Relaxed crystal structures

Y3BiO6 (R-3m), relaxed in r2SCAN+rVV10:
{"group": "R-3m", "cell": {"a": 3.719, "c": 39.34}, "sites": [["Y", "3a", 0, 0, 0], ["Y", "6c", 0, 0, 0.2538], ["Bi", "3b", 0, 0, 0.5], ["O", "6c", 0, 0, 0.0774], ["O", "6c", 0, 0, 0.1955], ["O", "6c", 0, 0, 0.3094]]}

Y3BiO6 (Ia-3), relaxed in r2SCAN+rVV10:
{"group": "Ia-3", "cell": {"a": 10.707}, "sites": [["Bi", "8b", 0.25, 0.25, 0.25], ["Y", "24d", -0.0313, 0, 0.25], ["O", "48e", 0.3951, 0.1475, 0.3818]]}

Y3BiO6 (Ibca), relaxed in r2SCAN+rVV10:
{"group": "Ibca", "cell": {"a": 10.701, "b": 10.709, "c": 10.719}, "sites": [["Y", "8b", 0.25, 0.25, 0.25], ["Y", "8c", 0.0337, 0, 0.25], ["Y", "8d", 0.25, 0.0328, 0], ["Bi", "8e", 0, 0.25, 0.4685], ["O", "16f", 0.1127, 0.1487, 0.1235], ["O", "16f", 0.1218, 0.1059, 0.8458], ["O", "16f", 0.1574, 0.1172, 0.3877]]}

Y3BiO6 (R-3), relaxed in r2SCAN+rVV10:
{"group": "R-3", "cell": {"a": 15.25, "c": 18.401}, "sites": [["Y", "18f", 0.0031, 0.2353, 0.2492], ["Y", "18f", 0.0092, 0.2548, 0.7394], ["Y", "18f", 0.0113, 0.4927, 0.7456], ["Y", "18f", 0.0743, 0.9017, 0.9218], ["Bi", "6c", 0, 0, 0.253], ["Bi", "18f", 0.0936, 0.8977, 0.4195], ["O", "18f", 0.0008, 0.2431, 0.3804], ["O", "18f", 0.0038, 0.4888, 0.6209], ["O", "18f", 0.0091, 0.2655, 0.6098], ["O", "18f", 0.009, 0.7452, 0.8705], ["O", "18f", 0.0112, 0.5168, 0.8677], ["O", "18f", 0.0679, 0.1541, 0.8015], ["O", "18f", 0.07, 0.9087, 0.0535], ["O", "18f", 0.0767, 0.9071, 0.3063]]}

Y3BiO6 (P-1), relaxed in r2SCAN+rVV10:
{"group": "P-1", "cell": {"a": 6.243, "b": 6.203, "c": 9.195, "alpha": 73.34, "beta": 93.64, "gamma": 115.21}, "sites": [["Y", "2i", 0.3221, -0.0726, 0.1786], ["Y", "2i", -0.0439, 0.2375, 0.1489], ["Y", "2i", 0.6554, 0.5865, 0.1681], ["Bi", "2i", 0.6836, -0.1724, 0.4774], ["O", "2i", 0.6583, -0.049, 0.0783], ["O", "2i", 0.0109, 0.6257, 0.1108], ["O", "2i", 0.3248, 0.3092, 0.1076], ["O", "2i", 0.9514, -0.1238, 0.3181], ["O", "2i", 0.6394, 0.1565, 0.3148], ["O", "2i", 0.4226, -0.3899, 0.3549]]}

Y3BiO6 (Cmc21), relaxed in r2SCAN+rVV10:
{"group": "Cmc2_1", "cell": {"a": 8.844, "b": 11.192, "c": 5.777}, "sites": [["Y", "8b", 0.1954, 0.1055, 0.42], ["Y", "4a", 0, 0.4002, 0.3688], ["Bi", "4a", 0, 0.179, 0.9355], ["O", "8b", 0.3372, 0.02, 0.1398], ["O", "8b", 0.1684, 0.268, 0.1425], ["O", "4a", 0, 0.0205, 0.1817], ["O", "4a", 0, 0.2216, 0.5357]]}

Y3BiO6 (Pca21), relaxed in r2SCAN+rVV10:
{"group": "Pca2_1", "cell": {"a": 10.689, "b": 10.755, "c": 10.694}, "sites": [["Bi", "4a", -0.0262, -0.0039, 0.02], ["Bi", "4a", 0.2523, -0.0038, 0.2734], ["Y", "4a", 0.0333, 0.4964, 0.018], ["Y", "4a", 0.7488, 0.5033, 0.7688], ["Y", "4a", 0.2514, -0.2594, -0.0114], ["Y", "4a", -0.2469, -0.253, 0.0506], ["Y", "4a", 0.0049, -0.2897, 0.2645], ["Y", "4a", -0.0007, -0.2258, -0.2292], ["O", "4a", 0.4076, 0.1402, 0.1576], ["O", "4a", -0.3914, 0.377, -0.1333], ["O", "4a", 0.3839, -0.1174, 0.4223], ["O", "4a", -0.3807, -0.4049, -0.373], ["O", "4a", 0.1512, 0.1491, 0.3969], ["O", "4a", -0.1527, 0.3693, -0.3631], ["O", "4a", 0.8883, 0.6317, 0.669], ["O", "4a", 0.123, -0.1422, 0.3511], ["O", "4a", 0.8796, 0.4063, 0.9071], ["O", "4a", 0.127, 0.0996, 0.1317], ["O", "4a", 0.6501, 0.6437, 0.898], ["O", "4a", 0.3496, -0.1571, 0.1434]]}

Y3BiO6 (P1), relaxed in r2SCAN+rVV10:
{"group": "P1", "cell": {"a": 9.219, "b": 9.21, "c": 15.367, "alpha": 90.05, "beta": 90.02, "gamma": 70.61}, "sites": [["Bi", "1a", 0.5, 0, -0.01], ["Bi", "1a", 0.0024, 0.5087, -0.0125], ["Bi", "1a", 0.2446, 0.7415, -0.0229], ["Bi", "1a", 0.749, 0.2807, 0.0065], ["Y", "1a", 0.1337, 0.1545, 0.097], ["Y", "1a", 0.615, 0.6234, 0.1369], ["Y", "1a", 0.8444, 0.9192, 0.117], ["Y", "1a", 0.3508, 0.4155, 0.1162], ["Y", "1a", 0.2486, 0.7673, 0.2376], ["Y", "1a", 0.7531, 0.2651, 0.2408], ["Y", "1a", 0.0168, 0.5344, 0.2525], ["Y", "1a", 0.4852, 0.9979, 0.222], ["Y", "1a", 0.3598, 0.3761, 0.3747], ["Y", "1a", 0.8926, 0.9079, 0.3449], ["Y", "1a", 0.6594, 0.6087, 0.3611], ["Y", "1a", 0.1588, 0.1099, 0.3593], ["Y", "1a", 0.0019, 0.5152, 0.4803], ["Y", "1a", 0.5005, 0.0187, 0.4813], ["Y", "1a", 0.7332, 0.251, 0.4667], ["Y", "1a", 0.2685, 0.783, 0.4958], ["Y", "1a", 0.6412, 0.6605, 0.5865], ["Y", "1a", 0.1087, 0.126, 0.6181], ["Y", "1a", 0.3429, 0.4257, 0.6028], ["Y", "1a", 0.8466, 0.9212, 0.6014], ["Y", "1a", 0.7469, 0.2651, 0.7247], ["Y", "1a", 0.2551, 0.7635, 0.7226], ["Y", "1a", 0.5163, 0.0301, 0.7397], ["Y", "1a", 0.9875, 0.5051, 0.7067], ["Bi", "1a", 0.8621, 0.8814, 0.862], ["Bi", "1a", 0.3947, 0.3953, 0.8427], ["Bi", "1a", 0.1501, 0.1111, 0.8509], ["Bi", "1a", 0.662, 0.6062, 0.8469], ["O", "1a", -0.0055, 0.2564, -0.0333], ["O", "1a", 1.0142, 0.7587, 0.0216], ["O", "1a", 0.715, 0.0566, -0.0011], ["O", "1a", 0.2405, 0.9792, 0.0004], ["O", "1a", 0.3249, 0.4592, -0.0214], ["O", "1a", 0.7716, 0.559, 0.0244], ["O", "1a", 0.3923, 0.1569, 0.1022], ["O", "1a", 0.5948, 0.3804, 0.1329], ["O", "1a", 0.3538, 0.6769, 0.1049], ["O", "1a", 0.0952, 0.4127, 0.1186], ["O", "1a", 0.6344, 0.8539, 0.1162], ["O", "1a", 0.9011, 0.1426, 0.1254], ["O", "1a", 0.4975, 0.7554, 0.2605], ["O", "1a", 0.0012, 0.7773, 0.2191], ["O", "1a", 0.7145, 0.0334, 0.2448], ["O", "1a", 0.7913, 0.4981, 0.2358], ["O", "1a", 0.2751, 0.5124, 0.2519], ["O", "1a", 0.2221, 0.0234, 0.2202], ["O", "1a", 0.1096, 0.3657, 0.3628], ["O", "1a", 0.9034, 0.1575, 0.3568], ["O", "1a", 0.1477, 0.8612, 0.3687], ["O", "1a", 0.407, 0.1213, 0.3483], ["O", "1a", 0.8775, 0.6726, 0.37], ["O", "1a", 0.5946, 0.3923, 0.35], ["O", "1a", 0.5131, 0.7692, 0.4605], ["O", "1a", 0.49, 0.2665, 0.4998], ["O", "1a", 0.2338, 0.5541, 0.4745], ["O", "1a", 0.767, 0.4797, 0.4873], ["O", "1a", 0.7553, 0.9906, 0.4662], ["O", "1a", 0.2469, 0.0442, 0.4962], ["O", "1a", 0.8907, 0.6674, 0.5957], ["O", "1a", 0.101, 0.8776, 0.6054], ["O", "1a", 0.8535, 0.1734, 0.5943], ["O", "1a", 0.5957, 0.9129, 0.6124], ["O", "1a", 0.124, 0.3589, 0.5911], ["O", "1a", 0.4103, 0.6422, 0.6101], ["O", "1a", -0.0048, 0.26, 0.7481], ["O", "1a", 0.5046, 0.2682, 0.6984], ["O", "1a", 0.203, 0.5493, 0.716], ["O", "1a", 0.2866, 1.0076, 0.7183], ["O", "1a", 0.7831, 1.0073, 0.7396], ["O", "1a", 0.7226, 0.5232, 0.7121], ["O", "1a", 0.6165, 0.849, 0.8372], ["O", "1a", 0.4226, 0.6494, 0.8263], ["O", "1a", 0.6436, 0.3267, 0.8592], ["O", "1a", 0.9255, 0.643, 0.8294], ["O", "1a", 0.4067, 0.15, 0.8722], ["O", "1a", 0.095, 0.897, 0.8312]]}

Y3BiO6 (P1), relaxed in r2SCAN+rVV10:
{"group": "P1", "cell": {"a": 9.261, "b": 9.319, "c": 9.147, "alpha": 108.56, "beta": 108.45, "gamma": 110.9}, "sites": [["Bi", "1a", 0.5, 0, 0], ["Bi", "1a", -0.0122, 0.2509, 0.2624], ["Bi", "1a", -0.2263, 0.0045, -0.2574], ["Bi", "1a", -0.2308, -0.2282, 0.0382], ["Y", "1a", 0.5082, 0.4869, 0.518], ["Y", "1a", 0.0328, 0.4844, 0.0171], ["Y", "1a", 0.0098, -0.0171, 0.5108], ["Y", "1a", 0.0352, -0.2647, -0.2073], ["Y", "1a", 0.2383, -0.0399, 0.2692], ["Y", "1a", 0.2568, 0.2361, -0.0175], ["Y", "1a", 0.75, 0.2716, 0.5484], ["Y", "1a", 0.5066, 0.7079, 0.2621], ["Y", "1a", 0.2862, 0.5225, 0.7903], ["Y", "1a", 0.2532, 0.7067, 0.4849], ["Y", "1a", 0.4699, 0.2372, 0.7312], ["Y", "1a", 0.7196, 0.456, 0.2639], ["O", "1a", 0.5279, 0.7471, 0.5461], ["O", "1a", 0.5502, 0.5217, 0.7971], ["O", "1a", 0.7777, 0.5384, 0.5509], ["O", "1a", 0.4751, 0.223, 0.48], ["O", "1a", 0.4736, 0.4512, 0.2617], ["O", "1a", 0.2372, 0.4452, 0.487], ["O", "1a", -0.0211, 0.5005, 0.2622], ["O", "1a", 0.2457, -0.0473, 0.531], ["O", "1a", 0.512, 0.2603, -0.012], ["O", "1a", 0.0185, 0.4752, 0.7581], ["O", "1a", 0.7685, 0.0178, 0.5092], ["O", "1a", 0.5132, 0.7888, 0.0537], ["O", "1a", 0.767, 0.7109, 0.2448], ["O", "1a", 0.2512, 0.7435, 0.7357], ["O", "1a", 0.737, 0.2462, 0.7882], ["O", "1a", 0.2222, 0.2416, 0.7193], ["O", "1a", 0.6936, 0.2098, 0.2765], ["O", "1a", 0.2823, 0.7438, 0.2607], ["O", "1a", -0.0252, -0.2884, 0.0124], ["O", "1a", -0.0018, -0.0489, -0.2542], ["O", "1a", 0.2893, -0.005, 0.0493], ["O", "1a", 0.0424, 0.2438, 0.0518], ["O", "1a", 0.0415, 0.0339, 0.2939], ["O", "1a", 0.2731, 0.4861, 0.0121]]}

Y3BiO6 (P-1), relaxed in r2SCAN+rVV10:
{"group": "P-1", "cell": {"a": 9.323, "b": 9.258, "c": 15.098, "alpha": 90.62, "beta": 89.49, "gamma": 69.48}, "sites": [["Bi", "2i", 0.2721, 0.7488, 0.2413], ["Bi", "2i", 0.029, 0.4955, 0.2631], ["Bi", "2i", 0.3979, 0.3919, 0.3683], ["Bi", "2i", 0.4114, 0.3459, 0.1223], ["Y", "2i", 0.7585, 0.2148, 0.2538], ["Y", "2i", 0.5249, 0.9746, 0.2348], ["Y", "2i", 0.8558, 0.865, 0.3776], ["Y", "2i", 0.1018, 0.1467, 0.3819], ["Y", "2i", 0.6004, 0.6533, 0.3727], ["Y", "2i", 0.1167, 0.1102, 0.1378], ["Y", "2i", 0.6501, 0.6356, 0.1085], ["Y", "2i", 0.9024, 0.8527, 0.1359], ["Y", "1f", 0.5, 0, 0.5], ["Y", "1g", 0, 0.5, 0.5], ["Y", "2i", 0.2537, 0.7734, 0.5118], ["Y", "1c", 0, 0.5, 0], ["Y", "1d", 0.5, 0, 0], ["Y", "2i", 0.2202, 0.7388, -0.0187], ["O", "2i", 0.7586, -0.0257, 0.2496], ["O", "2i", 0.2454, 0.9819, 0.2684], ["O", "2i", 0.985, 0.2757, 0.2503], ["O", "2i", 0.5003, 0.2247, 0.265], ["O", "2i", 0.5426, 0.7219, 0.2352], ["O", "2i", 0.0368, 0.7567, 0.267], ["O", "2i", 0.6468, 0.3942, 0.3759], ["O", "2i", 0.8638, 0.5956, 0.3661], ["O", "2i", 0.598, 0.8942, 0.3732], ["O", "2i", 0.3492, 0.6864, 0.379], ["O", "2i", 0.8941, 0.0899, 0.3755], ["O", "2i", 0.166, 0.3563, 0.396], ["O", "2i", 0.8762, 0.1035, 0.1246], ["O", "2i", 0.6565, 0.8762, 0.1035], ["O", "2i", 0.899, 0.5877, 0.1405], ["O", "2i", 0.154, 0.8658, 0.1072], ["O", "2i", 0.6321, 0.3978, 0.1398], ["O", "2i", 0.3574, 0.1236, 0.1199], ["O", "2i", 0.7473, 0.9885, 0.5147], ["O", "2i", 0.9617, 0.2735, 0.5112], ["O", "2i", 0.5256, 0.7421, 0.5187], ["O", "2i", 0.7585, 0.5046, -0.0192], ["O", "2i", 0.536, 0.2412, 0.0014], ["O", "2i", 0.9648, 0.7522, -0.0153]]}

Y3BiO6 (P1), relaxed in r2SCAN+rVV10:
{"group": "P1", "cell": {"a": 9.315, "b": 9.254, "c": 9.357, "alpha": 110.19, "beta": 109.74, "gamma": 109.72}, "sites": [["Bi", "1a", 0, 0, 0.5], ["Bi", "1a", -0.2619, -0.2247, 0.0309], ["Bi", "1a", 0.7444, 0.4766, 0.2626], ["Bi", "1a", 0.5035, 0.7495, 0.2675], ["Y", "1a", 0.4876, 0.0028, -0.0292], ["Y", "1a", 0.004, 0.2656, 0.2184], ["Y", "1a", -0.2526, 0.033, -0.2568], ["Y", "1a", 0.4738, 0.4812, 0.5035], ["Y", "1a", -0.003, 0.5144, -0.0018], ["Y", "1a", 0.0159, -0.2501, -0.2231], ["Y", "1a", 0.2173, 0.0087, 0.2449], ["Y", "1a", 0.2181, 0.2016, -0.0312], ["Y", "1a", 0.7383, 0.2863, 0.5319], ["Y", "1a", 0.2617, 0.5327, 0.7469], ["Y", "1a", 0.2711, 0.7486, 0.4971], ["Y", "1a", 0.4666, 0.2306, 0.7242], ["O", "1a", 0.5191, 0.7384, 0.5091], ["O", "1a", 0.5265, 0.531, 0.7746], ["O", "1a", 0.7433, 0.5307, 0.5239], ["O", "1a", 0.4717, 0.2262, 0.4816], ["O", "1a", 0.5012, 0.0092, 0.7423], ["O", "1a", 0.2254, 0.4825, 0.4907], ["O", "1a", -0.0213, 0.5211, 0.2393], ["O", "1a", 0.2084, -0.0371, 0.4873], ["O", "1a", 0.4993, 0.2834, 0.0024], ["O", "1a", 0.0197, 0.4927, 0.7593], ["O", "1a", 0.7015, 0.0164, 0.4646], ["O", "1a", 0.4723, 0.7775, 0.0223], ["O", "1a", 0.2565, 0.2697, 0.2328], ["O", "1a", 0.2241, 0.7571, 0.7161], ["O", "1a", 0.7376, 0.2963, 0.7778], ["O", "1a", 0.204, 0.2559, 0.7246], ["O", "1a", 0.7429, 0.2472, 0.2618], ["O", "1a", 0.28, 0.7668, 0.2363], ["O", "1a", -0.047, -0.2536, -0.0074], ["O", "1a", -0.031, -0.0421, -0.2608], ["O", "1a", -0.2495, -0.0291, -0.0366], ["O", "1a", 0.2671, -0.0041, 0.0218], ["O", "1a", 0.0187, 0.2811, -0.016], ["O", "1a", 0.0114, 0.067, 0.2994]]}

Y3BiO6 (Pm), relaxed in r2SCAN+rVV10:
{"group": "Pm", "cell": {"a": 14.17, "b": 3.498, "c": 8.724, "beta": 98.59}, "sites": [["Y", "1b", 0.135, 0.5, 0.49], ["Y", "1b", 0.8699, 0.5, 0.5274], ["Y", "1a", 0.647, 0, 0.4915], ["Y", "1a", 0.3519, 0, 0.4887], ["Y", "1b", 0.187, 0.5, 0.1288], ["Y", "1b", 0.8013, 0.5, 0.8665], ["Y", "1a", 0.6985, 0, 0.148], ["Y", "1a", 0.306, 0, 0.85], ["Bi", "1b", 0.4656, 0.5, 0.1526], ["Bi", "1b", 0.523, 0.5, 0.7792], ["Bi", "1a", 0.9687, 0, 0.195], ["Y", "1a", 0.0319, 0, 0.82], ["O", "1a", 0.1236, 0, 0.278], ["O", "1a", 0.8733, 0, 0.7209], ["O", "1b", 0.6307, 0.5, 0.3075], ["O", "1b", 0.3676, 0.5, 0.6942], ["O", "1b", 0.3206, 0.5, 0.0175], ["O", "1b", 0.6716, 0.5, 0.9929], ["O", "1a", 0.8194, 0, 0.0214], ["O", "1a", 0.1733, 0, 0.9649], ["O", "1b", 0.2758, 0.5, 0.3722], ["O", "1b", 0.71, 0.5, 0.6336], ["O", "1a", 0.7985, 0, 0.3856], ["O", "1a", 0.2049, 0, 0.6172], ["O", "1a", 0.4311, 0, 0.2844], ["O", "1a", 0.5136, 0, 0.5955], ["O", "1b", 0.9772, 0.5, 0.3626], ["O", "1b", 0.0297, 0.5, 0.665], ["O", "1b", 0.0086, 0.5, 0.0015], ["O", "1a", 0.4727, 0, -0.069]]}

Y3BiO6 (P21), relaxed in r2SCAN+rVV10:
{"group": "P2_1", "cell": {"a": 10.598, "b": 10.783, "c": 10.664, "beta": 91.02}, "sites": [["Bi", "2a", 0.2446, 0.2513, 0.4986], ["Bi", "2a", 0.0056, 0.25, 0.2311], ["Bi", "2a", 0.0267, -0.0068, 0.4905], ["Bi", "2a", 0.2473, 0.0057, 0.2379], ["Y", "2a", 0.2493, 0.2381, -0.0221], ["Y", "2a", 0.7349, 0.2238, 0.0151], ["Y", "2a", 0.7461, 0.2394, 0.5054], ["Y", "2a", 0.009, 0.2218, 0.7473], ["Y", "2a", 0.5027, 0.2385, 0.7766], ["Y", "2a", 0.5172, 0.2281, 0.2629], ["Y", "2a", -0.0302, -0.0095, -0.014], ["Y", "2a", 0.528, -0.0169, 0.5081], ["Y", "2a", 0.4828, 0.0037, 0.0092], ["Y", "2a", 0.2479, -0.0259, 0.768], ["Y", "2a", 0.7422, 0.0179, 0.7508], ["Y", "2a", 0.7423, -0.0259, 0.2388], ["O", "2a", 0.365, 0.1415, 0.1247], ["O", "2a", 0.6077, 0.1395, 0.6268], ["O", "2a", 0.8697, 0.1357, 0.8742], ["O", "2a", 0.3807, 0.0597, 0.3751], ["O", "2a", 0.8864, 0.084, 0.6048], ["O", "2a", 0.6183, 0.1, 0.8856], ["O", "2a", 0.8885, 0.1072, 0.1471], ["O", "2a", 0.6585, 0.1011, 0.3816], ["O", "2a", 0.1611, 0.1172, 0.6365], ["O", "2a", 0.3675, 0.1137, 0.8531], ["O", "2a", 0.1205, 0.0986, 0.9033], ["O", "2a", 0.6236, 0.1074, 0.1356], ["O", "2a", 0.6072, 0.3575, 0.1243], ["O", "2a", 0.9058, 0.3518, 0.3829], ["O", "2a", 0.3818, 0.3306, 0.62], ["O", "2a", 0.1076, 0.3572, 0.8665], ["O", "2a", 0.8879, 0.3537, 0.1121], ["O", "2a", 0.6296, 0.3744, 0.396], ["O", "2a", 0.1203, 0.378, 0.5942], ["O", "2a", 0.383, 0.3652, 0.8951], ["O", "2a", 0.1531, 0.3648, 0.1353], ["O", "2a", 0.3611, 0.3661, 0.352], ["O", "2a", 0.8461, 0.3489, 0.6564], ["O", "2a", 0.6525, 0.3721, 0.8603]]}

LaY3O6 (Ia-3), no spin, relaxed in r2SCAN+rVV10:
{"group": "Ia-3", "cell": {"a": 10.773}, "sites": [["La", "8b", 0.25, 0.25, 0.25], ["Y", "24d", -0.0287, 0, 0.25], ["O", "48e", 0.3967, 0.1454, 0.3811]]}

LaY3O6 (P1), no spin, relaxed in r2SCAN+rVV10:
{"group": "P1", "cell": {"a": 9.444, "b": 9.302, "c": 9.411, "alpha": 109.79, "beta": 109.09, "gamma": 109.78}, "sites": [["La", "1a", 0, 0, 0.5], ["La", "1a", -0.2617, -0.2508, -0.0245], ["La", "1a", 0.7427, 0.4317, 0.2441], ["La", "1a", 0.5023, 0.7411, 0.2497], ["Y", "1a", 0.485, -0.0313, -0.0585], ["Y", "1a", 0.004, 0.2299, 0.193], ["Y", "1a", -0.2553, 0.0122, -0.2728], ["Y", "1a", 0.4624, 0.4369, 0.4734], ["Y", "1a", -0.0026, 0.4789, -0.0228], ["Y", "1a", 0.0232, -0.2857, -0.2425], ["Y", "1a", 0.2094, -0.0345, 0.2237], ["Y", "1a", 0.216, 0.1596, -0.0535], ["Y", "1a", 0.7383, 0.2605, 0.5212], ["Y", "1a", 0.2648, 0.4987, 0.7253], ["Y", "1a", 0.2658, 0.7148, 0.4721], ["Y", "1a", 0.4566, 0.1939, 0.6981], ["O", "1a", 0.514, 0.697, 0.4806], ["O", "1a", 0.5099, 0.4782, 0.7324], ["O", "1a", 0.7439, 0.503, 0.509], ["O", "1a", 0.4673, 0.1819, 0.4527], ["O", "1a", 0.491, -0.0297, 0.7061], ["O", "1a", 0.2174, 0.4395, 0.465], ["O", "1a", -0.0181, 0.4853, 0.2188], ["O", "1a", 0.1994, -0.0701, 0.4664], ["O", "1a", 0.4935, 0.2421, -0.0206], ["O", "1a", 0.02, 0.4556, 0.7354], ["O", "1a", 0.7343, 0.0067, 0.4733], ["O", "1a", 0.4817, 0.7347, -0.0088], ["O", "1a", 0.2512, 0.23, 0.2082], ["O", "1a", 0.2297, 0.7235, 0.6967], ["O", "1a", 0.735, 0.2717, 0.7671], ["O", "1a", 0.2259, 0.2455, 0.7364], ["O", "1a", 0.7343, 0.1977, 0.2487], ["O", "1a", 0.2638, 0.7308, 0.2139], ["O", "1a", -0.0365, -0.2929, -0.0314], ["O", "1a", -0.0298, -0.0799, -0.2865], ["O", "1a", -0.2525, -0.0212, -0.0515], ["O", "1a", 0.2653, -0.0451, -0.0014], ["O", "1a", 0.0217, 0.2468, -0.0413], ["O", "1a", -0.0146, 0.0021, 0.2446]]}

Y3BiO6 (I41/acd), relaxed in r2SCAN+rVV10:
{"group": "I4_1/acd", "origin": 2, "cell": {"a": 14.834, "c": 10.855}, "sites": [["Y", "16e", 0.0912, 0, 0.25], ["Y", "32g", 0.0184, 0.1301, 0.9915], ["Bi", "16e", 0.359, 0, 0.25], ["O", "8a", 0, 0.25, 0.375], ["O", "8b", 0, 0.25, 0.125], ["O", "16f", 0.3592, 0.6092, 0.125], ["O", "32g", 0.0359, 0.025, 0.628], ["O", "32g", 0.1166, 0.1088, 0.3905]]}
